Relaxed crystal structures

BaSrMgTeO6 (F-43m), relaxed in HSE06:
{"group": "F-43m", "cell": {"a": 8.024}, "sites": [["Ba", "4a", 0, 0, 0], ["Sr", "4b", 0.5, 0.5, 0.5], ["Mg", "4c", 0.25, 0.25, 0.25], ["Te", "4d", 0.75, 0.75, 0.75], ["O", "24g", 0.5111, 0.25, 0.25]]}

Sr2ZnTeO6 (C2/m), relaxed in HSE06:
{"group": "C2/m", "cell": {"a": 9.709, "b": 5.612, "c": 5.67, "beta": 125.51}, "sites": [["Sr", "4i", 0.2499, 0, 0.7463], ["Zn", "2a", 0, 0, 0], ["Te", "2d", 0, 0.5, 0.5], ["O", "4i", 0.2616, 0, 0.2015], ["O", "8j", 0.0321, 0.2601, 0.2958]]}

Sr2ScNbO6 (P21/c), relaxed in HSE06:
{"group": "P2_1/c", "cell": {"a": 5.687, "b": 5.696, "c": 9.839, "beta": 125.25}, "sites": [["Sr", "4e", 0.254, 0.0214, 0.7499], ["Sc", "2a", 0, 0, 0], ["Nb", "2d", 0.5, 0, 0.5], ["O", "4e", 0.1979, 0.0105, 0.2574], ["O", "4e", 0.261, 0.7158, 0.0306], ["O", "4e", 0.3165, 0.2295, 0.0315]]}

Sr2ErBiO6 (P21/c), relaxed in HSE06:
{"group": "P2_1/c", "cell": {"a": 5.857, "b": 5.961, "c": 10.178, "beta": 125.01}, "sites": [["Sr", "4e", 0.2603, 0.0409, 0.75], ["Er", "2a", 0, 0, 0], ["Bi", "2d", 0.5, 0, 0.5], ["O", "4e", 0.1706, 0.0291, 0.2581], ["O", "4e", 0.2609, 0.7017, 0.0453], ["O", "4e", 0.3488, 0.216, 0.0476]]}
